Relaxed surfaces of CrSeBr (Pmmn)

Miller indices refer to the conventional cell with roughly a = 3.6 Å, b = 5.0 Å, c = 7.8 Å. A slab's termination, or an adsorbate's site, needn't be the most stable one. Unless it was free, the lattice is the bulk crystal's, which may come from another functional.

A (001) slab (4 Br, 4 Cr and 4 Se atoms, net moment 12 μB), relaxed in r2SCAN+rVV10:
12
Lattice="3.6133 0 0 0 5.0321 0 0 0 27.6971" pbc="T T F"
Br 2.71 1.258 7.11
Cr 0.903 1.258 8.866
Se 0.903 3.774 9.269
Se 2.71 1.258 10.608
Cr 2.71 3.774 11.007
Br 0.903 3.774 12.756
Br 2.71 1.258 14.941
Cr 0.903 1.258 16.69
Se 0.903 3.774 17.089
Se 2.71 1.258 18.428
Cr 2.71 3.774 18.831
Br 0.903 3.774 20.587
